Relaxed point defects in NiAl2O4 (P4122)

Each is one defect in a periodic cell, named by the atoms that it adds and removes. Nearby atoms may have rearranged, and its site needn't be the most stable one. Unless it was free, the lattice is the bulk crystal's, which may come from another functional.

One O vacancy (Al32Ni16O63), relaxed in r2SCAN+U:
111
Lattice="5.699 5.699 -7.9976 5.699 -5.699 -7.9976 -5.699 -5.699 -7.9976" pbc="T T T"
Ni 4.294 -5.699 -21.987
Al 7.151 -4.246 -20.991
O 4.178 -5.762 -19.93
O 7.215 -2.817 -19.871
Al 4.312 -4.268 -18.937
O 2.793 -7.222 -18.089
O 2.804 -1.518 -18.087
O 8.521 -1.502 -18.086
Al 7.175 -2.822 -17.968
O 2.805 -4.19 -17.897
O 5.77 -1.576 -17.93
Al 4.235 -7.159 -16.996
Al 4.246 -1.465 -16.996
O 1.517 -8.598 -16.089
O 4.176 -5.646 -16.056
Ni 5.702 -4.307 -16.148
O 1.518 -2.9 -16.087
O 7.226 -2.9 -16.09
Ni 0.002 -4.294 -15.993
Al 2.848 -4.302 -15.993
O 1.522 -5.645 -15.935
O 4.187 -2.908 -15.913
Al 1.453 -7.156 -14.994
Al 1.457 -1.455 -14.993
Al 7.153 -1.454 -14.991
O 2.9 -4.184 -14.091
O -0.058 -1.524 -14.053
O 5.64 -1.521 -14.057
Al -1.398 -8.556 -13.988
O -0.054 -7.227 -14.044
Ni -1.402 -5.704 -13.988
Ni 4.306 -5.694 -14.008
O 5.648 -4.176 -13.979
Al -1.398 -2.852 -13.994
Al 4.31 -2.859 -14.003
Ni 4.291 -0.003 -13.997
O -0.055 -9.876 -13.94
O 2.897 -7.218 -13.898
O -0.055 -4.18 -13.934
O 2.898 -1.516 -13.899
O 8.598 -1.519 -13.901
Al 1.459 -4.243 -12.992
Al 7.144 -4.248 -13.011
Al 7.16 1.451 -12.99
O -1.504 -8.519 -12.072
O -1.518 -2.805 -12.089
O 4.182 -2.801 -12.091
O 7.219 -0.064 -12.053
Al -2.844 -7.108 -11.99
Ni 0.005 -7.121 -11.989
Al 2.861 -7.089 -12.001
O 1.524 -5.761 -12.049
Ni -0.003 -1.411 -11.994
Al 2.842 -1.391 -11.982
Ni 5.695 -1.41 -11.997
Al 8.546 -1.404 -11.995
O 1.507 -0.047 -12.041
O -1.513 -5.767 -11.928
O 4.184 -5.752 -11.944
O 1.516 -2.799 -11.9
O 7.211 -2.807 -11.907
O 4.174 -0.057 -11.94
O 7.218 2.897 -11.9
Al -1.453 -4.247 -10.995
Al 4.246 -4.241 -10.998
Al 4.248 1.45 -10.998
O 0.061 -4.174 -10.053
O 5.758 -4.181 -10.054
O 2.776 -1.488 -10.088
O 5.758 1.521 -10.054
Ni 1.407 -5.694 -9.998
Al 7.093 -2.852 -10
Al 1.404 -2.828 -9.992
Ni 7.105 -0.003 -9.997
Ni 1.272 0.113 -9.985
Al 7.107 2.845 -9.996
O -2.897 -4.183 -9.903
O 2.802 -4.176 -9.903
O 0.049 -1.517 -9.935
O 5.748 -1.524 -9.939
O 2.802 1.519 -9.897
O 5.766 4.176 -9.938
Al 4.227 -1.45 -9.004
Al 4.264 4.249 -8.987
O -1.517 -5.646 -8.062
O 4.181 -5.638 -8.05
O 1.516 -2.899 -8.087
Al -2.849 -4.302 -7.998
Ni 0.002 -4.292 -7.996
Al 2.852 -4.296 -7.998
Ni 5.7 -4.289 -7.997
O 4.181 0.056 -8.049
Al 2.852 1.385 -7.987
O -4.176 -5.642 -7.939
O 1.524 -5.644 -7.944
O -1.518 -2.902 -7.901
O 4.18 -2.894 -7.902
O 1.525 0.055 -7.935
O 4.185 2.8 -7.903
Al 1.456 -1.457 -6.994
O -2.802 -4.183 -6.089
O 2.899 -4.186 -6.091
O -0.057 -1.527 -6.054
O 2.904 1.513 -6.089
Al -1.398 -2.852 -5.996
O -0.055 -4.18 -5.936
O 2.903 -1.524 -5.896
O -1.518 -2.8 -4.089
O 1.526 -0.059 -4.062
Ni 0.005 -1.408 -3.999
Ni 1.411 0 -2.002
